Relaxed structures from a DFT study of self-trapped holes (a peroxide at charge +2) in amorphous Ga-Zn oxide (Ga:Zn = 2:1)

They can include metastable forms and reference structures, such as a clean host or a free molecule. Learned potentials proposed many of the starting structures, and made any amorphous part.

A periodic cell (Ga48O96Zn24, charge +2), relaxed in r2SCAN:
168
Lattice="12.7882 0 0 0 12.7882 0 0 0 12.7882" pbc="T T T"
O 12.433 1.647 0.091
Ga 5.854 3.421 0.082
O 8.864 6.468 0.134
Ga 2.299 7.728 0.191
O 8.522 10.288 0.302
Ga 10.44 10.319 0.347
O 7.261 2.262 0.367
O 5.951 5.276 0.375
O 0.893 6.529 0.56
Zn 7.068 6.921 0.721
Zn 5.006 9.046 0.734
O 3.576 0.645 0.815
Ga 12.772 0.042 0.896
O 11.137 11.942 0.872
Ga 11.905 3.201 1.08
O 3.998 7.406 1.134
Zn 1.926 4.766 1.151
O 1.538 9.086 1.277
O 7.91 12.766 1.347
O 10.897 8.894 1.378
Ga 4.295 11.814 1.427
Zn 12.618 8.064 1.624
O 5.746 10.655 1.581
Zn 9.834 0.348 1.654
Ga 9.549 5.823 1.679
Ga 7.522 10.975 1.724
O 10.825 4.559 1.802
O 10.512 2.09 1.946
O 5.284 3.015 1.879
O 0.764 3.482 1.88
Ga 6.902 1.458 2.047
Ga 3.974 1.739 2.259
O 8.2 4.658 2.28
O 7.421 7.824 2.401
Zn 6.319 4.588 2.516
O 5.39 0.471 2.646
Zn 9.308 8.703 2.655
O 0.424 12.72 2.712
Ga 9.442 3.346 2.755
O 2.566 5.637 2.768
O 3.168 11.416 2.838
Ga 3.955 6.811 2.921
Zn 2.39 9.525 2.944
O 9.875 6.868 3.151
O 8.346 10.314 3.214
O 7.93 2.217 3.389
O 5.457 5.953 3.461
O 0.198 7.384 3.479
O 10.156 12.467 3.488
O 2.807 2.045 3.61
O 3.835 8.518 3.636
Zn 0.974 3.064 3.718
Ga 1.78 12.056 3.846
Ga 11.811 0.239 3.924
Ga 6.838 7.135 3.966
Ga 1.385 6.077 4.096
Ga 11.308 7.309 4.182
O 1.139 10.331 4.191
O 12.325 1.918 4.39
O 10.808 9.114 4.37
Zn 5.607 12.399 4.375
Ga 8.943 11.482 4.482
O 9.817 3.71 4.603
O 0.394 4.697 4.763
O 7.524 12.639 4.776
Ga 12.316 10.104 4.962
Ga 8.202 1.524 5.097
O 7.696 5.997 5.148
Ga 4.572 9.022 5.242
O 2.713 6.509 5.316
O 5.185 10.777 5.268
Ga 3.181 1.637 5.403
Ga 9.328 5.314 5.404
O 6.034 7.942 5.427
O 12.089 11.912 5.443
O 1.983 0.164 5.473
Ga 11.08 2.637 5.468
O 4.918 1.066 5.603
O 10.972 6.212 5.622
O 9.898 1.229 5.831
O 9.62 11.038 6.143
Zn 3.278 4.869 6.151
O 2.654 3.092 6.333
Ga 12.402 5.173 6.444
Zn 10.168 9.155 6.373
O 12.154 9.116 6.501
O 7.444 2.36 6.615
Zn 6.354 6.337 6.621
Ga 10.654 12.521 6.737
O 3.519 8.963 6.774
O 11.729 3.481 6.916
Ga 5.543 11.122 7.025
Ga 5.96 1.321 7.109
Zn 2.332 7.292 7.075
Ga 0.978 12.752 7.094
O 9.061 4.946 7.235
O 4.922 5.158 7.185
O 12.13 0.8 7.365
O 1.261 5.516 7.363
O 9.226 7.933 7.483
O 6.641 12.452 7.608
O 3.909 11.614 7.794
Ga 8.402 3.375 7.935
O 6.13 9.617 7.851
O 1.113 11.044 7.858
Ga 12.777 9.535 8.128
Ga 2.784 10.129 8.064
O 2.054 0.983 8.234
Zn 2.093 2.936 8.206
O 11.652 5.926 8.204
Ga 7.709 8.734 8.233
Ga 9.886 6.324 8.252
Ga 11.775 2.313 8.481
O 6.689 7.167 8.476
Zn 4.909 8.269 8.519
O 1.512 8.566 8.494
O 9.878 12.53 8.537
O 4.888 1.673 8.555
O 9.84 2.49 8.748
O 3.48 6.958 8.768
Ga 3.648 0.328 8.855
Ga 4.361 5.324 8.928
Ga 0.426 5.316 8.999
O 8.435 10.251 9.031
O 10.87 11.612 9.128
O 7.174 3.756 9.196
O 0.332 3.455 9.267
O 11.486 8.955 9.264
O 3.139 4.043 9.412
Zn 7.261 11.804 9.358
Zn 7.168 5.643 9.732
O 3.675 9.561 9.704
Ga 9.402 1.093 9.852
Zn 6.14 2.308 9.946
O 9.085 6.064 9.903
Ga 10.056 9.987 9.864
Ga 2.353 7.84 10.077
O 7.52 0.861 10.164
O 11.905 1.363 10.156
O 1.05 6.26 10.402
O 5.363 5.55 10.475
O 3.735 12.442 10.56
Ga 4.466 10.766 10.908
O 6.342 10.788 10.892
O 9.007 8.706 10.953
Ga 3.278 3.448 11.143
Zn 12.272 8.734 11.055
Zn 11.527 12.426 11.081
Ga 0.151 2.502 11.198
O 1.98 2.184 11.283
O 4.972 2.722 11.448
Ga 9.629 7.007 11.377
O 1.342 8.835 11.424
O 11.16 10.417 11.433
O 9.722 0.356 11.479
O 3.424 7.385 11.544
O 11.424 7.09 11.674
Ga 7.485 9.512 11.683
Zn 2.576 0.478 11.929
Ga 12.764 5.854 11.878
O 12.35 4.086 12.072
Ga 4.554 6.038 12.108
Zn 7.979 0.755 12.17
O 6.317 8.262 12.318
O 1.003 12.098 12.341
O 3.244 4.695 12.504
Zn 1.761 10.393 12.541
O 3.782 10.558 12.677

A periodic cell (Ga48O96Zn24, charge +2), relaxed in HSE06:
168
Lattice="12.7882 0 0 0 12.7882 0 0 0 12.7882" pbc="T T T"
O 12.438 1.65 0.095
Ga 5.841 3.423 0.093
O 8.864 6.458 0.132
Ga 2.297 7.723 0.194
O 8.527 10.303 0.295
Ga 10.444 10.328 0.344
O 7.244 2.264 0.377
O 5.939 5.276 0.368
O 0.892 6.527 0.551
Zn 7.069 6.918 0.717
Zn 5.01 9.054 0.718
O 3.604 0.646 0.819
Ga 12.777 0.045 0.899
O 11.141 11.954 0.854
Ga 11.9 3.202 1.075
O 3.991 7.426 1.139
Zn 1.922 4.776 1.159
O 1.543 9.08 1.279
O 7.916 12.771 1.343
O 10.909 8.915 1.377
Ga 4.295 11.811 1.429
Zn 12.624 8.071 1.64
O 5.751 10.667 1.576
Zn 9.842 0.35 1.656
Ga 9.538 5.817 1.679
Ga 7.526 10.983 1.716
O 10.806 4.55 1.785
O 10.509 2.095 1.943
O 5.272 3.021 1.884
O 0.752 3.491 1.877
Ga 6.911 1.451 2.051
Ga 3.987 1.73 2.269
O 8.196 4.655 2.288
O 7.433 7.81 2.405
Zn 6.313 4.576 2.534
Zn 9.314 8.705 2.647
O 5.404 0.477 2.655
O 0.419 12.721 2.715
Ga 9.443 3.347 2.752
O 2.566 5.652 2.773
O 3.159 11.424 2.833
Ga 3.957 6.82 2.914
Zn 2.39 9.532 2.949
O 9.895 6.874 3.127
O 8.354 10.324 3.201
O 7.932 2.216 3.391
O 5.457 5.962 3.452
O 0.196 7.375 3.489
O 10.162 12.467 3.487
O 2.814 2.04 3.608
Zn 0.961 3.063 3.709
O 3.818 8.51 3.655
Ga 1.772 12.055 3.846
Ga 11.812 0.238 3.926
Ga 6.84 7.13 3.965
Ga 1.39 6.077 4.105
Ga 11.307 7.302 4.183
O 1.127 10.337 4.184
O 12.316 1.916 4.39
O 10.818 9.103 4.381
Zn 5.616 12.398 4.387
Ga 8.948 11.484 4.475
O 9.816 3.707 4.601
O 0.399 4.699 4.765
O 7.533 12.639 4.774
Ga 12.313 10.106 4.966
Ga 8.203 1.522 5.095
O 7.704 6 5.145
Ga 4.574 9.015 5.247
O 2.71 6.496 5.327
O 5.18 10.77 5.271
Ga 3.178 1.633 5.399
Ga 9.325 5.303 5.409
O 6.036 7.94 5.417
O 12.082 11.912 5.437
O 1.976 0.165 5.47
Ga 11.076 2.635 5.466
O 4.911 1.062 5.607
O 10.968 6.198 5.613
O 9.898 1.228 5.826
Zn 3.317 4.86 6.131
O 9.626 11.042 6.133
O 2.673 3.092 6.327
Ga 12.397 5.164 6.441
Zn 10.172 9.156 6.376
O 12.154 9.135 6.51
O 7.445 2.345 6.616
Zn 6.361 6.346 6.621
Ga 10.653 12.525 6.73
O 3.527 8.96 6.783
O 11.725 3.472 6.912
Ga 5.534 11.109 7.026
Ga 5.96 1.308 7.104
Zn 2.333 7.285 7.083
Ga 0.983 12.752 7.1
O 9.049 4.942 7.236
O 4.93 5.167 7.193
O 12.132 0.791 7.368
O 1.236 5.528 7.365
O 9.222 7.931 7.483
O 6.629 12.439 7.6
O 6.137 9.614 7.849
O 3.909 11.606 7.802
Ga 8.4 3.368 7.932
O 1.122 11.045 7.86
Ga -0.001 9.541 8.13
Ga 2.788 10.121 8.071
O 2.066 0.984 8.224
Zn 2.093 2.941 8.197
O 11.63 5.913 8.2
Ga 7.71 8.731 8.232
Ga 9.873 6.32 8.252
Ga 11.776 2.307 8.484
O 6.69 7.171 8.479
Zn 4.911 8.274 8.539
O 1.518 8.575 8.502
O 9.89 12.522 8.541
O 4.897 1.655 8.551
O 9.836 2.479 8.737
O 3.475 6.958 8.776
Ga 3.649 0.322 8.852
Ga 4.353 5.327 8.927
Ga 0.404 5.316 8.993
O 8.438 10.237 9.042
O 7.184 3.746 9.198
O 10.844 11.629 9.151
O 0.331 3.459 9.254
O 11.495 8.976 9.264
Zn 7.253 11.789 9.348
O 3.151 4.034 9.412
Zn 7.166 5.635 9.729
O 3.682 9.563 9.709
Ga 9.374 1.092 9.833
Zn 6.131 2.309 9.944
O 9.079 6.076 9.904
Ga 10.06 9.985 9.871
Ga 2.344 7.829 10.084
O 7.51 0.851 10.157
O 11.925 1.369 10.153
O 1.031 6.26 10.394
O 5.358 5.554 10.466
O 3.737 12.441 10.556
Ga 4.469 10.771 10.906
O 6.341 10.778 10.889
O 9.014 8.709 10.966
Ga 3.277 3.447 11.141
Zn 12.269 8.731 11.054
Zn 11.497 12.444 11.075
Ga 0.154 2.5 11.204
O 1.981 2.187 11.289
Ga 9.628 7.007 11.381
O 1.342 8.828 11.428
O 11.157 10.422 11.433
O 9.717 0.411 11.471
O 4.973 2.736 11.45
O 3.416 7.372 11.549
O 11.421 7.086 11.67
Ga 7.492 9.517 11.684
Zn 2.588 0.483 11.937
Ga 12.759 5.854 11.876
O 12.352 4.086 12.067
Ga 4.546 6.023 12.095
Zn 7.972 0.775 12.165
O 6.331 8.272 12.324
O 1.035 12.1 12.378
O 3.24 4.69 12.5
Zn 1.77 10.386 12.545
O 3.792 10.562 12.673

A periodic cell (Ga48O96Zn24, charge +1, net moment 1 μB), relaxed in r2SCAN:
168
Lattice="12.7882 0 0 0 12.7882 0 0 0 12.7882" pbc="T T T"
Ga 10.388 10.22 0.003
O 12.435 1.509 0.11
O 8.846 6.297 0.114
O 8.488 10.485 0.145
Ga 5.673 3.441 0.173
Ga 2.328 7.675 0.166
O 5.966 5.309 0.336
O 7.058 2.288 0.551
O 0.975 6.445 0.593
Zn 7.105 6.976 0.62
Zn 5.11 9.076 0.557
O 11.158 11.893 0.722
O 3.693 0.678 0.804
Ga 0.036 12.714 0.992
Ga 11.896 3.099 1.122
O 4.072 7.444 1.075
Zn 2.005 4.697 1.232
O 10.916 8.971 1.236
O 1.555 9.026 1.256
O 7.951 0.003 1.381
Ga 4.276 11.794 1.367
Zn 9.907 0.27 1.631
Zn 12.587 8.07 1.561
O 5.747 10.682 1.555
Ga 7.534 10.984 1.639
Ga 9.559 5.769 1.691
O 4.957 3.277 1.906
O 0.78 3.413 1.89
O 10.844 4.505 1.869
O 10.513 2.041 1.986
Ga 6.987 1.383 2.184
Ga 3.972 1.771 2.289
O 7.455 7.838 2.325
O 8.229 4.639 2.382
Zn 6.341 4.576 2.516
Zn 9.384 8.764 2.542
O 5.404 0.58 2.721
Ga 9.483 3.315 2.837
O 2.623 5.664 2.797
Ga 4.025 6.836 2.847
O 3.171 11.421 2.798
O 0.384 12.638 2.804
Zn 2.399 9.516 2.904
O 9.942 6.946 3.04
O 8.357 10.311 3.126
O 5.508 5.989 3.438
O 0.189 7.38 3.422
O 7.956 2.231 3.486
O 10.187 12.409 3.478
O 2.747 1.958 3.619
O 3.84 8.511 3.614
Zn 0.922 3.026 3.753
Ga 6.896 7.17 3.91
Ga 1.815 12.044 3.868
Ga 11.799 0.15 4.067
Ga 1.392 6.117 4.079
Ga 11.312 7.329 4.175
O 1.243 10.298 4.247
O 10.88 9.143 4.366
Ga 8.919 11.463 4.434
Zn 5.566 12.419 4.388
O 12.305 1.857 4.466
O 9.842 3.645 4.698
O 7.495 12.633 4.71
O 0.436 4.703 4.755
Ga 12.42 10.05 5.017
O 7.744 6.03 5.112
Ga 8.209 1.47 5.174
Ga 4.581 9.025 5.205
O 5.163 10.791 5.263
Ga 3.139 1.636 5.423
Ga 9.338 5.276 5.434
O 2.622 6.586 5.377
O 6.06 7.959 5.38
O 1.958 0.157 5.491
O 4.882 1.077 5.636
Ga 11.047 2.494 5.59
O 10.979 6.185 5.583
O 12.12 11.832 5.553
O 9.867 1.093 5.92
O 9.454 10.997 6.112
Zn 3.198 4.923 6.156
O 2.629 3.122 6.314
Ga 12.399 5.138 6.423
Zn 10.254 9.241 6.393
Zn 6.345 6.31 6.537
O 12.263 8.978 6.508
O 7.428 2.38 6.641
O 3.568 8.978 6.778
O 11.758 3.446 6.94
Ga 5.558 11.157 7.011
Ga 0.843 12.745 7.047
Ga 5.928 1.36 7.13
O 4.884 5.183 7.146
Zn 2.192 7.353 7.115
Ga 10.495 12.317 7.059
O 9.026 4.998 7.267
O 11.993 0.763 7.441
O 1.232 5.492 7.399
O 9.263 7.992 7.467
O 6.644 12.494 7.595
O 6.21 9.665 7.814
O 1.126 11.075 7.818
O 3.926 11.645 7.782
Ga 8.39 3.406 7.947
Ga 2.761 10.182 7.996
O 1.984 1.007 8.166
Zn 2.046 2.959 8.178
O 11.613 5.87 8.192
Ga 7.719 8.699 8.202
Ga 12.659 9.665 8.159
O 11.049 10.871 8.248
Ga 9.89 6.391 8.263
Zn 4.924 8.284 8.316
O 6.672 7.155 8.385
Ga 11.742 2.297 8.53
O 1.49 8.659 8.524
O 4.837 1.714 8.556
O 3.477 7.013 8.731
O 9.403 12.553 8.698
Ga 3.575 0.366 8.812
O 9.827 2.558 8.783
Ga 4.33 5.363 8.891
Ga 0.372 5.283 9.024
O 7.165 3.794 9.207
O 0.312 3.428 9.309
O 11.531 8.679 9.32
Zn 7.389 11.863 9.311
O 3.092 4.09 9.389
O 8.356 9.987 9.439
Zn 7.162 5.687 9.72
O 3.716 9.626 9.655
Ga 10.228 9.955 9.763
Ga 9.313 1.21 9.929
O 9.04 6.268 9.908
Zn 6.09 2.366 9.952
Ga 2.566 8.076 10.044
O 7.431 0.929 10.241
O 11.872 1.335 10.185
O 5.351 5.56 10.422
O 0.881 6.244 10.459
O 3.678 12.486 10.517
Zn 12.542 8.068 10.755
O 6.348 10.929 10.835
Ga 4.508 10.864 10.852
Ga 3.246 3.475 11.109
Ga 0.153 2.428 11.215
O 11.004 10.874 11.156
O 1.981 2.185 11.296
O 9.424 8.807 11.346
O 4.928 2.758 11.449
O 1.396 8.789 11.413
Ga 7.635 9.619 11.445
Ga 9.694 7.003 11.47
O 3.468 7.377 11.509
Zn 11.293 12.76 11.507
O 9.629 0.952 11.694
O 11.46 6.91 11.89
Zn 2.624 0.505 11.969
Ga 0.004 5.666 12.015
O 12.301 3.939 12.139
Ga 4.578 6.025 12.071
Zn 7.811 0.888 12.237
O 6.478 8.347 12.158
O 3.232 4.713 12.483
Zn 1.774 10.33 12.516
O 3.824 10.552 12.609
O 1.215 12.079 12.563

A periodic cell (Ga48O96Zn24, charge +1, net moment 1 μB), relaxed in HSE06:
168
Lattice="12.7882 0 0 0 12.7882 0 0 0 12.7882" pbc="T T T"
O 12.432 1.5 0.097
O 8.842 6.291 0.111
Ga 5.673 3.445 0.181
Ga 2.317 7.666 0.164
O 8.482 10.489 0.151
O 5.951 5.31 0.334
O 7.055 2.294 0.558
O 0.97 6.434 0.582
Zn 7.104 6.971 0.623
Zn 5.104 9.075 0.559
O 11.16 11.898 0.721
O 3.704 0.672 0.815
Ga 0.034 12.714 0.993
Ga 11.888 3.091 1.11
O 4.052 7.458 1.083
Zn 1.995 4.709 1.239
O 10.916 8.991 1.223
O 1.551 9.017 1.257
O 7.944 0.004 1.376
Ga 4.261 11.784 1.37
Zn 9.901 0.265 1.637
Zn 12.581 8.078 1.567
O 5.742 10.691 1.553
Ga 7.526 10.988 1.639
Ga 9.544 5.755 1.686
O 10.822 4.487 1.848
O 4.965 3.268 1.911
O 0.766 3.412 1.876
O 10.515 2.035 1.981
Ga 6.991 1.385 2.184
Ga 3.985 1.762 2.296
O 7.463 7.823 2.335
O 8.223 4.626 2.387
Zn 6.333 4.573 2.535
Zn 9.388 8.761 2.533
O 5.416 0.589 2.735
Ga 9.486 3.307 2.831
O 2.619 5.671 2.806
Ga 4.017 6.844 2.845
O 3.158 11.427 2.802
O 0.379 12.645 2.804
Zn 2.39 9.521 2.91
O 9.963 6.941 3.009
O 8.354 10.312 3.116
O 5.501 5.999 3.434
O 0.184 7.369 3.423
O 7.973 2.211 3.488
O 10.178 12.406 3.477
O 2.759 1.964 3.617
O 3.821 8.505 3.633
Zn 0.911 3.029 3.737
Ga 6.892 7.167 3.914
Ga 1.803 12.048 3.872
Ga 11.788 0.153 4.056
Ga 1.391 6.119 4.09
Ga 11.309 7.314 4.167
O 1.219 10.311 4.233
O 10.882 9.12 4.364
Ga 8.921 11.447 4.432
Zn 5.582 12.422 4.401
O 12.298 1.855 4.452
O 9.84 3.642 4.693
O 7.508 12.623 4.726
O 0.437 4.704 4.756
Ga 12.41 10.037 5.012
O 7.75 6.033 5.11
Ga 8.235 1.453 5.173
Ga 4.581 9.024 5.21
O 5.162 10.789 5.27
Ga 3.148 1.643 5.416
Ga 9.335 5.267 5.434
O 2.607 6.582 5.393
O 6.057 7.96 5.375
O 1.957 0.17 5.489
O 12.085 11.819 5.53
O 4.882 1.074 5.646
Ga 11.052 2.496 5.578
O 10.974 6.17 5.571
O 9.894 1.083 5.907
Zn 3.233 4.927 6.144
O 9.471 10.977 6.097
O 2.656 3.128 6.312
Ga 12.393 5.133 6.419
Zn 10.265 9.22 6.398
Zn 6.362 6.326 6.549
O 12.28 8.971 6.498
O 7.445 2.358 6.641
O 3.58 8.981 6.788
O 11.747 3.444 6.933
Ga 5.552 11.147 7.015
Ga 10.596 12.271 6.986
Ga 5.942 1.346 7.126
Zn 2.175 7.352 7.132
Ga 0.9 12.769 7.082
O 4.893 5.202 7.16
O 9.012 4.999 7.264
O 12.042 0.771 7.419
O 1.207 5.495 7.406
O 9.259 7.991 7.482
O 6.639 12.48 7.602
O 6.218 9.669 7.823
O 1.139 11.082 7.801
O 3.932 11.637 7.799
Ga 8.387 3.406 7.939
Ga 2.758 10.176 7.999
Ga 12.641 9.69 8.144
O 2.028 1.02 8.184
Zn 2.06 2.975 8.173
O 11.589 5.856 8.187
Ga 7.729 8.716 8.219
O 11.076 10.899 8.24
Ga 9.875 6.388 8.269
Zn 4.928 8.288 8.322
O 6.68 7.172 8.396
Ga 11.742 2.288 8.515
O 1.491 8.68 8.533
O 4.867 1.699 8.559
O 9.419 12.616 8.626
O 3.471 7.021 8.741
Ga 3.607 0.362 8.825
O 9.822 2.553 8.768
Ga 4.322 5.374 8.897
Ga 0.341 5.273 9.019
O 7.182 3.787 9.212
O 0.308 3.42 9.294
O 11.538 8.702 9.326
Zn 7.323 11.852 9.339
O 3.108 4.084 9.396
O 8.372 10.019 9.434
Zn 7.164 5.684 9.721
O 3.717 9.631 9.664
Ga 10.248 9.984 9.736
Ga 9.302 1.248 9.944
O 9.042 6.263 9.916
Zn 6.095 2.371 9.959
Ga 2.574 8.094 10.049
O 7.44 0.919 10.242
O 11.861 1.343 10.174
O 5.349 5.566 10.418
O 0.847 6.221 10.458
O 3.694 12.488 10.529
Zn 12.547 8.041 10.732
O 6.336 10.904 10.847
Ga 4.5 10.859 10.865
Ga 3.245 3.47 11.114
Ga 0.15 2.429 11.203
O 10.96 10.903 11.155
O 1.976 2.187 11.301
O 9.404 8.807 11.34
O 1.395 8.776 11.417
O 4.932 2.769 11.456
Ga 9.688 7.011 11.474
O 3.46 7.366 11.513
Ga 7.64 9.615 11.461
Zn 11.289 12.782 11.52
O 9.628 0.983 11.691
O 11.45 6.91 11.891
Zn 2.624 0.507 11.979
Ga 12.768 5.66 12.017
O 12.292 3.931 12.131
Ga 4.568 6.012 12.061
Zn 7.814 0.899 12.243
O 6.48 8.352 12.174
O 3.232 4.705 12.484
Zn 1.764 10.32 12.523
O 3.817 10.55 12.615
O 1.222 12.075 12.581
Ga 10.377 10.233 12.784

A periodic cell (Ga48O96Zn24, charge +1, net moment 1 μB), relaxed in HSE06:
168
Lattice="12.7882 0 0 0 12.7882 0 0 0 12.7882" pbc="T T T"
O 12.412 1.531 0.115
O 8.883 6.341 0.147
O 8.494 10.574 0.079
Ga 5.628 3.471 0.213
Ga 2.339 7.675 0.181
O 5.954 5.33 0.311
Zn 5.127 9.099 0.547
O 7.036 2.351 0.619
O 1.005 6.427 0.586
Zn 7.107 6.971 0.609
O 11.137 11.945 0.596
O 3.708 0.712 0.794
Ga 0.032 12.727 0.963
Ga 11.879 3.137 1.128
O 4.044 7.542 1.128
Zn 2.008 4.713 1.241
O 10.912 9.061 1.235
O 1.554 9.045 1.253
Ga 4.309 11.832 1.335
O 7.993 0.075 1.361
O 5.79 10.74 1.508
Zn 12.583 8.151 1.593
Ga 7.565 11.046 1.588
Zn 9.97 0.276 1.676
Ga 9.579 5.827 1.737
O 10.441 2.103 1.907
O 4.936 3.308 1.944
O 0.766 3.422 1.882
O 10.847 4.549 1.912
Ga 7 1.403 2.235
Ga 3.974 1.781 2.296
O 7.455 7.849 2.326
O 8.237 4.702 2.403
Zn 9.317 8.773 2.439
Zn 6.353 4.554 2.592
O 5.411 0.605 2.719
Ga 9.474 3.364 2.833
O 2.62 5.692 2.795
O 3.231 11.462 2.776
O 0.398 12.627 2.767
Ga 4.018 6.862 2.86
Zn 2.489 9.544 2.85
O 9.97 7.046 3.059
O 8.405 10.374 3.066
O 5.511 6.015 3.421
O 0.144 7.389 3.414
O 7.935 2.311 3.507
O 10.254 12.416 3.491
O 2.74 1.946 3.614
O 3.863 8.524 3.649
Zn 0.902 3.013 3.743
Ga 1.852 12.059 3.828
Ga 6.893 7.18 3.913
Ga 11.88 0.057 4.118
Ga 1.362 6.132 4.053
O 1.302 10.315 4.146
Ga 11.309 7.37 4.252
Ga 8.914 11.531 4.396
Zn 5.546 12.432 4.399
O 12.293 1.806 4.451
O 7.491 12.71 4.592
O 9.844 3.652 4.698
O 0.438 4.697 4.734
O 10.992 9.149 4.68
O 7.736 6.011 5.09
Ga 12.644 9.942 5.135
Ga 8.206 1.508 5.177
Ga 4.588 9.037 5.233
O 5.197 10.794 5.281
Ga 3.113 1.647 5.428
Ga 9.333 5.281 5.441
O 2.554 6.619 5.363
O 6.061 7.954 5.388
O 1.959 0.153 5.468
O 4.857 1.085 5.647
Ga 11.034 2.467 5.554
O 10.983 6.147 5.584
O 12.261 11.748 5.572
O 9.841 1.109 5.942
O 9.331 11.12 6.102
Zn 3.099 4.984 6.212
O 2.61 3.131 6.313
Ga 12.405 5.098 6.407
Zn 6.306 6.267 6.504
O 0.172 8.706 6.451
Zn 10.149 9.4 6.455
O 7.4 2.387 6.641
O 3.556 9.005 6.79
O 11.801 3.383 6.9
Zn 1.912 7.565 6.944
Ga 5.554 11.14 7.037
Ga 0.81 12.671 7.015
Ga 5.91 1.352 7.128
O 4.849 5.152 7.128
Ga 10.394 12.295 7.193
O 9.008 5.018 7.267
O 1.21 5.494 7.389
O 9.275 7.976 7.431
O 11.951 0.671 7.508
O 6.633 12.494 7.591
O 6.228 9.64 7.808
O 3.934 11.636 7.806
Ga 8.381 3.424 7.91
O 11.056 10.579 7.932
O 1.125 11.048 7.856
O 1.973 0.973 8.133
Ga 12.704 9.544 8.094
Ga 2.765 10.178 8.055
Zn 2.039 2.925 8.168
O 11.593 5.791 8.189
Ga 7.713 8.631 8.18
Ga 9.906 6.4 8.267
O 6.672 7.106 8.348
Zn 4.91 8.257 8.26
Ga 11.737 2.278 8.496
O 4.862 1.688 8.587
O 9.832 2.58 8.719
O 3.505 7.012 8.749
O 1.546 8.681 8.658
Ga 3.561 0.36 8.806
O 9.361 12.501 8.773
Ga 4.298 5.359 8.867
Ga 0.368 5.252 9.012
O 7.213 3.762 9.227
Zn 7.487 11.782 9.229
O 0.289 3.387 9.304
O 11.569 8.609 9.311
O 3.088 4.057 9.386
O 8.406 9.881 9.41
Ga 10.288 9.936 9.626
Zn 7.177 5.672 9.697
O 3.776 9.639 9.68
Ga 9.27 1.213 9.775
O 9.048 6.313 9.915
Zn 6.065 2.416 9.977
Ga 2.663 8.076 10.067
O 11.785 1.363 10.228
O 7.469 0.979 10.399
O 5.359 5.491 10.38
O 0.863 6.178 10.466
O 3.694 12.502 10.514
Zn 12.626 8.032 10.725
Ga 4.561 10.896 10.834
O 6.402 10.939 10.765
O 10.989 10.875 11.043
Ga 3.23 3.452 11.106
Ga 0.124 2.448 11.23
O 1.948 2.182 11.297
O 1.459 8.752 11.447
O 9.452 8.827 11.399
Ga 7.662 9.63 11.418
Zn 11.296 12.722 11.444
O 4.919 2.754 11.484
Ga 9.723 7.024 11.484
O 3.515 7.352 11.544
O 9.589 1.068 11.591
O 11.484 6.944 11.909
Zn 2.625 0.504 11.964
Ga 12.781 5.673 12.034
Ga 4.588 5.968 12.003
O 12.259 3.952 12.146
O 6.514 8.38 12.165
Zn 7.794 0.987 12.31
O 3.255 4.677 12.484
Zn 1.808 10.333 12.506
O 1.204 12.078 12.538
O 3.861 10.596 12.59
Ga 10.367 10.196 12.687
